Relaxed structures: P63mc AlN(10-10) on Fm-3m NaH(100)

3 cells of AlN(10-10) on 4 of NaH(100), with [0001] along [001]; the film is strained by +2.3% and −4.3% in the plane and +0.7% along its normal. The learned potential PET-MAD placed the film on the substrate, for up to three pairs of terminations. DFT then relaxed up to 6 Å on each side of the interface, with the rest of the substrate held and the rest of the film rigid, and the same atoms of each slab alone.

The interface (42 Al, 32 H, 42 N and 32 Na atoms), relaxed in r2SCAN+rVV10:
148
Lattice="3.3651 3.3651 0 -6.7302 6.7302 0 0 0 50.4" pbc="T T F"
H -0.002 0.004 6.73
H -3.367 3.369 6.73
H -0.002 3.369 6.73
H -3.367 6.734 6.73
Na -1.68 1.683 6.751
Na -5.045 5.048 6.751
Na -1.68 5.048 6.751
Na -5.045 8.413 6.751
H -1.68 1.69 9.126
H 1.685 1.689 9.126
Na -3.355 3.372 9.12
Na 0.01 3.372 9.12
H -5.045 5.055 9.126
H -1.68 5.055 9.126
Na -6.72 6.737 9.12
Na -3.355 6.737 9.12
H 0 0 11.494
Na -1.683 1.683 11.494
Na 1.683 1.683 11.494
H -3.365 3.365 11.494
H 0 3.365 11.494
Na -5.048 5.048 11.494
Na -1.683 5.048 11.494
H -3.365 6.73 11.494
Na 0 0 13.873
H -1.683 1.683 13.873
H 1.683 1.683 13.873
Na -3.365 3.365 13.873
Na 0 3.365 13.873
H -5.048 5.048 13.873
H -1.683 5.048 13.873
Na -3.365 6.73 13.873
H 0 0 16.253
Na -1.683 1.683 16.253
Na 1.683 1.683 16.253
H -3.365 3.365 16.253
H 0 3.365 16.253
Na -5.048 5.048 16.253
Na -1.683 5.048 16.253
H -3.365 6.73 16.253
Na 0 0 18.632
H -1.683 1.683 18.632
H 1.683 1.683 18.632
Na -3.365 3.365 18.632
Na 0 3.365 18.632
H -5.048 5.048 18.632
H -1.683 5.048 18.632
Na -3.365 6.73 18.632
H -0.002 0.03 21.037
Na -1.732 1.741 20.966
H -3.357 3.363 20.99
H -0.032 3.41 21.049
Na -4.993 4.998 20.989
Na -1.683 5.055 20.96
H -3.302 6.67 20.961
Na -5.018 8.39 21.025
H -4.771 8.268 23.184
Na 3.282 3.38 23.298
Na -3.507 6.721 24.802
H -1.285 1.795 24.908
H -3.612 4.199 24.942
Na -1.31 4.255 24.898
Na 1.022 2.112 24.979
H -5.787 6.374 25.07
N -1.87 5.907 26.622
Al -0.574 7.21 26.631
N 0.371 3.656 26.652
Al 1.679 4.94 26.667
N -4.114 8.154 26.682
Al -2.805 9.435 26.708
N -0.171 0.872 27.515
N -2.411 3.112 27.469
Al -1.081 4.46 27.538
N -4.647 5.346 27.514
Al -3.318 6.685 27.539
Al 1.165 2.206 27.576
Al 2.838 3.878 29.346
Al 0.596 6.123 29.319
Al -1.644 8.356 29.337
N 1.512 2.555 29.382
N -0.731 4.797 29.355
N -2.971 7.034 29.363
N -1.295 1.995 30.221
Al 0.032 3.323 30.24
N -3.529 4.229 30.222
Al -2.206 5.561 30.237
N -5.776 6.475 30.224
Al -4.446 7.801 30.238
N 0.392 3.672 32.048
Al 1.72 5 32.043
N -1.851 5.915 32.048
Al -0.524 7.244 32.043
N -4.094 8.159 32.048
Al -2.767 9.487 32.043
N -0.169 0.868 32.934
Al 1.159 2.196 32.939
N -2.413 3.112 32.934
Al -1.085 4.439 32.939
N -4.656 5.355 32.934
Al -3.328 6.683 32.939
Al 2.841 3.879 34.748
Al 0.598 6.122 34.748
Al -1.646 8.366 34.748
N 1.514 2.55 34.752
N -0.729 4.794 34.752
N -2.973 7.037 34.752
N -1.291 1.99 35.639
Al 0.037 3.317 35.644
N -3.534 4.233 35.639
Al -2.207 5.561 35.644
N -5.778 6.477 35.639
Al -4.45 7.804 35.644
N 0.392 3.672 37.457
Al 1.72 5 37.452
N -1.851 5.915 37.457
Al -0.524 7.244 37.452
N -4.094 8.159 37.457
Al -2.767 9.487 37.452
N -0.169 0.868 38.343
Al 1.159 2.196 38.348
N -2.413 3.112 38.343
Al -1.085 4.439 38.348
N -4.656 5.355 38.343
Al -3.328 6.683 38.348
Al -0.516 0.52 40.164
N 1.519 2.552 40.161
Al -2.76 2.763 40.164
N -0.724 4.795 40.161
Al -5.003 5.007 40.164
N -2.968 7.039 40.161
N -1.29 1.989 41.047
Al 0.032 3.31 41.009
N -3.534 4.232 41.047
Al -2.211 5.553 41.009
N -5.777 6.475 41.047
Al -4.455 7.796 41.009
Al -1.628 1.648 42.931
N 0.411 3.686 42.858
Al -3.871 3.892 42.931
N -1.833 5.929 42.858
Al -6.115 6.135 42.931
N -4.076 8.173 42.858
Al 1.086 2.118 43.516
Al -1.158 4.361 43.516
Al -3.401 6.605 43.516
N -0.158 0.875 43.718
N -2.401 3.119 43.718
N -4.644 5.362 43.718

The strained slab of P63mc AlN(10-10) alone (42 Al and 42 N atoms), relaxed in r2SCAN+rVV10:
84
Lattice="3.3651 3.3651 0 -6.7302 6.7302 0 0 0 30.24" pbc="T T F"
N 0.401 3.68 6.598
N -1.843 5.924 6.598
N -4.086 8.167 6.598
Al 1.643 4.923 6.795
Al -0.6 7.167 6.795
Al -2.844 9.41 6.795
Al 1.173 2.209 7.38
Al -1.071 4.453 7.38
Al -3.314 6.696 7.38
N -0.152 0.884 7.46
N -2.396 3.127 7.46
N -4.639 5.371 7.46
N 1.513 2.55 9.268
Al 2.833 3.87 9.302
N -0.731 4.793 9.268
Al 0.59 6.113 9.301
N -2.974 7.036 9.268
Al -1.654 8.357 9.301
Al 0.042 3.322 10.146
Al -2.201 5.566 10.146
Al -4.445 7.809 10.146
N -1.288 1.992 10.155
N -3.532 4.236 10.155
N -5.775 6.479 10.155
N 0.39 3.671 11.973
Al 1.717 4.999 11.968
N -1.853 5.914 11.973
Al -0.526 7.242 11.968
N -4.097 8.158 11.973
Al -2.77 9.486 11.968
N -0.171 0.867 12.859
Al 1.156 2.194 12.864
N -2.415 3.11 12.859
Al -1.087 4.438 12.864
N -4.658 5.354 12.859
Al -3.331 6.681 12.864
N 1.512 2.549 14.677
Al 2.839 3.877 14.672
N -0.732 4.793 14.677
Al 0.596 6.121 14.672
N -2.975 7.036 14.677
Al -1.648 8.364 14.672
N -1.293 1.989 15.564
Al 0.035 3.316 15.568
N -3.537 4.232 15.564
Al -2.209 5.559 15.568
N -5.78 6.475 15.564
Al -4.452 7.803 15.568
N 0.39 3.671 17.382
Al 1.717 4.999 17.377
N -1.853 5.914 17.382
Al -0.526 7.242 17.377
N -4.097 8.158 17.382
Al -2.77 9.486 17.377
N -0.171 0.867 18.268
Al 1.156 2.194 18.273
N -2.415 3.11 18.268
Al -1.087 4.438 18.273
N -4.658 5.354 18.268
Al -3.331 6.681 18.273
Al -0.518 0.519 20.089
N 1.517 2.551 20.086
Al -2.762 2.762 20.089
N -0.727 4.794 20.086
Al -5.005 5.005 20.089
N -2.97 7.037 20.086
Al 0.03 3.308 20.934
Al -2.213 5.552 20.934
Al -4.457 7.795 20.934
N -1.292 1.987 20.972
N -3.536 4.231 20.972
N -5.779 6.474 20.972
N 0.409 3.685 22.783
N -1.835 5.928 22.783
N -4.078 8.171 22.783
Al -1.63 1.647 22.856
Al -3.874 3.891 22.856
Al -6.117 6.134 22.856
Al 1.083 2.117 23.441
Al -1.16 4.36 23.441
Al -3.403 6.604 23.441
N -0.16 0.874 23.643
N -2.403 3.117 23.643
N -4.647 5.361 23.643
